Relaxed crystal structures

Cu5AlO4 (P4/mmm), relaxed in r2SCAN:
{"group": "P4/mmm", "cell": {"a": 3.861, "c": 7.222}, "sites": [["Cu", "1a", 0, 0, 0], ["Cu", "4i", 0, 0.5, 0.2138], ["Al", "1d", 0.5, 0.5, 0.5], ["O", "2e", 0, 0.5, 0.5], ["O", "2h", 0.5, 0.5, 0.2338]]}

Cu5AlO4 (C2), relaxed in r2SCAN:
{"group": "C2", "cell": {"a": 11.107, "b": 5.079, "c": 5.658, "beta": 124.87}, "sites": [["Al", "2a", 0, 0, 0], ["Cu", "2b", 0, 0.7693, 0.5], ["Cu", "4c", 0.2637, 0.0316, 0.5588], ["Cu", "4c", 0.2642, 0.95, 0.016], ["O", "4c", 0.0988, 0.8028, 0.3208], ["O", "4c", 0.1251, 0.1824, 0.9765]]}

Cu5AlO4 (P-3m1), relaxed in r2SCAN:
{"group": "P-3m1", "cell": {"a": 5.725, "c": 15.933}, "sites": [["Al", "1a", 0, 0, 0], ["Al", "3e", 0.5, 0, 0], ["O", "2d", "2/3", "1/3", 0.0593], ["O", "6i", 0.166, 0.834, 0.0607], ["Cu", "2d", "2/3", "1/3", 0.173], ["Cu", "6i", 0.1465, 0.8535, 0.1839], ["O", "2d", "1/3", "2/3", 0.2221], ["O", "2d", "2/3", "1/3", 0.2865], ["Cu", "2d", "1/3", "2/3", 0.3348], ["Cu", "6i", 0.8431, 0.1569, 0.3214], ["O", "2c", 0, 0, 0.384], ["O", "2d", "1/3", "2/3", 0.4507], ["Cu", "1b", 0, 0, 0.5], ["Cu", "3f", 0.5, 0, 0.5]]}

Cu8Al2O7 (R-3m), no spin, relaxed in r2SCAN:
{"group": "R-3m", "cell": {"a": 5.718, "c": 39.985}, "sites": [["Al", "3a", 0, 0, 0], ["Al", "9e", 0.5, 0, 0], ["O", "6c", 0, 0, 0.357], ["O", "18h", 0.834, 0.166, 0.0242], ["Cu", "6c", 0, 0, 0.4023], ["Cu", "18h", 0.8527, 0.1473, 0.0732], ["O", "6c", 0, 0, 0.7563], ["O", "6c", 0, 0, 0.4476], ["Cu", "6c", 0, 0, 0.8014], ["Cu", "18h", 0.1566, 0.8434, 0.1278], ["O", "6c", 0, 0, 0.1528]]}

Cu5AlO4 (R-3m), relaxed in r2SCAN:
{"group": "R-3m", "cell": {"a": 5.728, "c": 47.761}, "sites": [["Al", "3a", 0, 0, 0], ["Al", "9e", 0.5, 0, 0], ["O", "6c", 0, 0, 0.6869], ["O", "18h", 0.1683, 0.8317, 0.0201], ["Cu", "6c", 0, 0, 0.7247], ["Cu", "18h", 0.1873, 0.8127, 0.0613], ["O", "6c", 0, 0, 0.0738], ["O", "6c", 0, 0, 0.7625], ["Cu", "6c", 0, 0, 0.1114], ["Cu", "18h", 0.4901, 0.5099, 0.1072], ["O", "6c", 0, 0, 0.4614], ["O", "6c", 0, 0, 0.1502], ["Cu", "3b", 0, 0, 0.5], ["Cu", "9d", 0.5, 0, 0.5]]}

Cu5AlO4 (R-3m), relaxed in r2SCAN:
{"group": "R-3m", "cell": {"a": 5.726, "c": 96.469}, "sites": [["Cu", "3a", 0, 0, 0], ["Cu", "9e", 0.5, 0, 0], ["O", "6c", 0, 0, 0.0191], ["O", "18h", 0.4997, 0.5003, 0.0193], ["Al", "6c", 0, 0, 0.363], ["Al", "18h", 0.8347, 0.1653, 0.0291], ["O", "6c", 0, 0, 0.7056], ["O", "18h", 0.1649, 0.8351, 0.0392], ["Cu", "6c", 0, 0, 0.7244], ["Cu", "18h", 0.1455, 0.8545, 0.0597], ["O", "6c", 0, 0, 0.399], ["O", "6c", 0, 0, 0.7431], ["Cu", "18h", 0.843, 0.157, 0.0823], ["Cu", "6c", 0, 0, 0.4177], ["O", "6c", 0, 0, 0.0926], ["O", "6c", 0, 0, 0.4368], ["Cu", "6c", 0, 0, 0.1116], ["Cu", "18h", 0.4991, 0.5009, 0.112], ["O", "6c", 0, 0, 0.7867], ["O", "6c", 0, 0, 0.1309], ["Cu", "6c", 0, 0, 0.8059], ["Cu", "18h", 0.1666, 0.8334, 0.1392], ["O", "6c", 0, 0, 0.4808], ["O", "6c", 0, 0, 0.825], ["Cu", "3b", 0, 0, 0.5], ["Cu", "9d", 0.5, 0, 0.5]]}

Cu5AlO4 (P1), relaxed in r2SCAN:
{"group": "P1", "cell": {"a": 2.854, "b": 5.128, "c": 58.194, "alpha": 89.5, "beta": 90, "gamma": 90.03}, "sites": [["O", "1a", 0, 0.3333, 0], ["O", "1a", 0.5168, 0.8333, 0], ["Al", "1a", 0.0105, -0.0015, 0.0164], ["Al", "1a", 0.5062, 0.4985, 0.0164], ["O", "1a", 0.011, 0.6621, 0.0327], ["O", "1a", 0.5057, 0.1622, 0.0327], ["Cu", "1a", 0.01, 0.6582, 0.0646], ["Cu", "1a", 0.506, 0.1582, 0.0646], ["O", "1a", 0.0078, 0.6558, 0.0966], ["O", "1a", 0.5076, 0.1558, 0.0966], ["Al", "1a", 0.0077, -0.0113, 0.1128], ["Al", "1a", 0.5077, 0.4887, 0.1128], ["O", "1a", 0.0077, 0.3216, 0.1291], ["O", "1a", 0.5077, 0.8216, 0.1291], ["Cu", "1a", 0.0078, 0.319, 0.161], ["Cu", "1a", 0.5078, 0.8191, 0.161], ["O", "1a", 0.008, 0.3165, 0.193], ["O", "1a", 0.5079, 0.8166, 0.193], ["Al", "1a", 0.008, 0.6494, 0.2092], ["Al", "1a", 0.5079, 0.1493, 0.2093], ["O", "1a", 0.0079, -0.0178, 0.2256], ["O", "1a", 0.508, 0.4823, 0.2255], ["Cu", "1a", 0.0068, -0.0207, 0.2575], ["Cu", "1a", 0.5095, 0.4802, 0.2574], ["O", "1a", 0.0064, -0.0231, 0.2895], ["O", "1a", 0.5102, 0.4776, 0.2894], ["Al", "1a", 0.0071, 0.3101, 0.3056], ["Al", "1a", 0.5095, 0.8101, 0.3058], ["O", "1a", 0.0134, 0.6418, 0.322], ["O", "1a", 0.5036, 0.1437, 0.322], ["Cu", "1a", 0.1235, 0.6226, 0.3537], ["Cu", "1a", 0.3952, 0.1547, 0.3537], ["Cu", "1a", 0.7595, 0.8849, 0.387], ["O", "1a", 0.2513, 0.6379, 0.3851], ["O", "1a", 0.2679, 0.1322, 0.385], ["Cu", "1a", 0.2596, 0.3826, 0.4089], ["Cu", "1a", 0.7597, 0.8801, 0.4344], ["O", "1a", 0.2646, 0.6298, 0.4341], ["O", "1a", 0.2548, 1.1304, 0.4341], ["Cu", "1a", 0.2598, 0.3776, 0.4589], ["Cu", "1a", 0.7599, 0.8752, 0.4837], ["O", "1a", 0.2623, 0.127, 0.484], ["O", "1a", 0.2576, 0.6233, 0.484], ["Cu", "1a", 0.7604, 0.8705, 0.5314], ["Cu", "1a", 0.2601, 0.3727, 0.5092], ["O", "1a", 0.2597, 0.1167, 0.533], ["O", "1a", 0.261, 0.624, 0.533], ["Cu", "1a", 0.264, 0.1333, 0.5648], ["Cu", "1a", 0.2567, 0.6011, 0.5648], ["Cu", "1a", 0.2602, 0.3617, 0.6205], ["O", "1a", 1.2574, 0.1106, 0.5966], ["O", "1a", 1.2633, 0.6174, 0.5966], ["Cu", "1a", 0.7603, 0.8638, 0.5983], ["Cu", "1a", 0.7601, -0.1408, 0.6458], ["O", "1a", 1.2659, 1.1095, 0.6456], ["O", "1a", 1.2543, 0.6089, 0.6456], ["Cu", "1a", 0.2601, 0.3568, 0.6704], ["Cu", "1a", 0.7601, 0.8544, 0.6953], ["O", "1a", 0.2591, 0.6025, 0.6954], ["O", "1a", 0.2612, 0.1062, 0.6954], ["Cu", "1a", 0.2601, 0.3518, 0.7208], ["Cu", "1a", 0.7601, 0.8496, 0.7429], ["O", "1a", 0.2614, 0.6037, 0.7443], ["O", "1a", 0.2588, 0.0953, 0.7443], ["Cu", "1a", 0.2591, 0.5882, 0.7775], ["Cu", "1a", 0.2612, 0.1042, 0.7775], ["Cu", "1a", 0.7601, 0.3435, 0.8052], ["Cu", "1a", 0.7601, 0.8435, 0.8045], ["Cu", "1a", 0.2601, 0.5923, 0.8319], ["Cu", "1a", 0.2601, 0.0893, 0.8319], ["Cu", "1a", 0.7598, 0.3381, 0.8589], ["Cu", "1a", 0.7603, 0.8381, 0.8591], ["Cu", "1a", 0.26, 0.5852, 0.8864], ["Cu", "1a", 0.26, 0.0856, 0.8864], ["Cu", "1a", 0.7599, 0.3327, 0.9135], ["Cu", "1a", 0.7601, 0.8327, 0.9135], ["Cu", "1a", 0.2595, 0.5803, 0.9405], ["Cu", "1a", 0.2603, 0.0799, 0.9405], ["Cu", "1a", 0.7871, 0.3272, 0.9679], ["Cu", "1a", 0.7327, 0.8272, 0.9679]]}

Cu5AlO4 (P-1), relaxed in r2SCAN:
{"group": "P-1", "cell": {"a": 2.855, "b": 5.121, "c": 58.182, "alpha": 89.82, "beta": 89.98, "gamma": 90.41}, "sites": [["Cu", "1a", 0, 0, 0], ["Cu", "1e", 0.5, 0.5, 0], ["O", "2i", -0.0001, -0.0005, 0.0319], ["O", "2i", 0.4998, 0.4996, 0.0319], ["Al", "2i", -0.0002, 0.3334, 0.0482], ["Al", "2i", 0.4998, 0.8333, 0.0482], ["O", "2i", -0.0003, 0.6671, 0.0645], ["O", "2i", 0.4998, 0.1672, 0.0645], ["Cu", "2i", -0.0017, 0.6663, 0.0965], ["Cu", "2i", 0.501, 0.1672, 0.0964], ["O", "2i", -0.0023, 0.6661, 0.1284], ["O", "2i", 0.5014, 0.1666, 0.1283], ["Al", "2i", -0.0017, 0.0002, 0.1446], ["Al", "2i", 0.5007, 0.5002, 0.1448], ["O", "2i", 0.0043, 0.3328, 0.161], ["O", "2i", 0.495, 0.8346, 0.161], ["Cu", "2i", 0.1111, 0.3151, 0.1927], ["Cu", "2i", 0.3909, 0.8493, 0.1928], ["O", "2i", 0.2377, 0.3327, 0.224], ["O", "2i", 0.2672, 0.829, 0.2241], ["Cu", "2i", 0.7524, 0.5814, 0.2262], ["Cu", "2i", 0.2516, 0.0808, 0.2479], ["O", "2i", 0.2486, 0.339, 0.2722], ["O", "2i", 0.2557, 0.8451, 0.2742], ["Cu", "2i", 0.752, 0.5921, 0.2735], ["Cu", "2i", 0.2518, 0.1053, 0.2981], ["O", "2i", 0.2482, 0.3652, 0.3222], ["O", "2i", 0.2542, 0.8716, 0.324], ["Cu", "2i", 0.7512, 0.6184, 0.3229], ["Cu", "2i", 0.251, 0.1291, 0.3484], ["Cu", "2i", 0.7512, 0.6282, 0.3704], ["O", "2i", 0.248, 0.3819, 0.3719], ["O", "2i", 0.2547, 0.8758, 0.372], ["Cu", "2i", 0.2503, 0.3704, 0.4051], ["Cu", "2i", 0.2516, 0.8863, 0.4052], ["Cu", "2i", 0.7507, 0.1277, 0.4327], ["Cu", "2i", 0.7506, 0.6273, 0.432], ["Cu", "2i", 0.2505, 0.378, 0.4593], ["Cu", "2i", 0.2503, 0.8751, 0.4592], ["Cu", "2i", 0.7501, 0.1252, 0.4863], ["Cu", "2i", 0.7501, 0.6258, 0.4864]]}

Cu5AlO4 (Pnna), relaxed in r2SCAN:
{"group": "Pnna", "cell": {"a": 25.382, "b": 4.27, "c": 4.271}, "sites": [["Al", "4c", 0.25, 0, -0.0009], ["O", "4d", 0.2133, 0.25, 0.25], ["O", "4d", 0.7868, 0.25, 0.25], ["Cu", "8e", 0.1547, -0.0464, 0.4528], ["O", "4d", 0.6225, 0.25, 0.25], ["Cu", "8e", 0.0856, -0.0081, 0.0084], ["O", "4d", 0.4591, 0.25, 0.25], ["Cu", "4b", 0, 0, 0.5]]}

Cu5AlO4 (R3m), relaxed in r2SCAN:
{"group": "R3m", "cell": {"a": 5.682, "c": 48.626}, "sites": [["Al", "3a", 0, 0, 0], ["Al", "9b", 0.501, 0.499, 0.0009], ["O", "3a", 0, 0, 0.6883], ["O", "3a", 0, 0, 0.3149], ["O", "9b", 0.1667, 0.8333, 0.0204], ["O", "9b", 0.8314, 0.1686, 0.9807], ["Cu", "3a", 0, 0, 0.7267], ["Cu", "3a", 0, 0, 0.2779], ["Cu", "9b", 0.1531, 0.8469, 0.0597], ["Cu", "9b", 0.8517, 0.1483, 0.9405], ["O", "3a", 0, 0, 0.0843], ["O", "3a", 0, 0, 0.409], ["O", "3a", 0, 0, 0.765], ["O", "3a", 0, 0, 0.2411], ["Cu", "3a", 0, 0, 0.1216], ["Cu", "3a", 0, 0, 0.9002], ["Cu", "9b", 0.501, 0.499, 0.1168], ["Cu", "9b", 0.5108, 0.4892, 0.8975], ["O", "3a", 0, 0, 0.4679], ["O", "3a", 0, 0, 0.5437], ["O", "3a", 0, 0, 0.1594], ["O", "3a", 0, 0, 0.8599], ["Cu", "3a", 0, 0, 0.5058], ["Cu", "9b", 0.4971, 0.5029, 0.5085]]}

Cu5AlO4 (P-1), relaxed in r2SCAN:
{"group": "P-1", "cell": {"a": 2.867, "b": 5.909, "c": 24.769, "alpha": 89.29, "beta": 87.99, "gamma": 88.29}, "sites": [["Cu", "1a", 0, 0, 0], ["Cu", "1e", 0.5, 0.5, 0], ["Cu", "2i", 0.001, 0.7382, 0.5014], ["Cu", "2i", 0.0261, 0.2133, 0.3885], ["Cu", "2i", 0.0386, 0.7865, 0.3877], ["Cu", "2i", 0.0435, 0.0428, 0.2907], ["Cu", "2i", 0.1046, 0.7576, 0.8996], ["Cu", "2i", 0.421, 0.0699, 0.7983], ["Cu", "2i", 0.4825, 0.4857, 0.5571], ["Cu", "2i", 0.4855, 0.0072, 0.5515], ["Cu", "2i", 0.4932, 0.2609, 0.898], ["Al", "2i", 0.0787, 0.4307, 0.197], ["Al", "2i", 0.4582, 0.4572, 0.7049], ["O", "2i", -0.0024, 0.6945, 0.9761], ["O", "2i", -0.013, 0.9337, 0.0774], ["O", "2i", 0.0266, 0.7419, 0.3098], ["O", "2i", 0.0315, 0.5398, 0.1254], ["O", "2i", 0.06, 0.3468, 0.2723], ["O", "2i", 0.39, 0.7734, 0.8232], ["O", "2i", 0.4446, 0.3778, 0.7808], ["O", "2i", 0.48, 0.565, 0.6332]]}
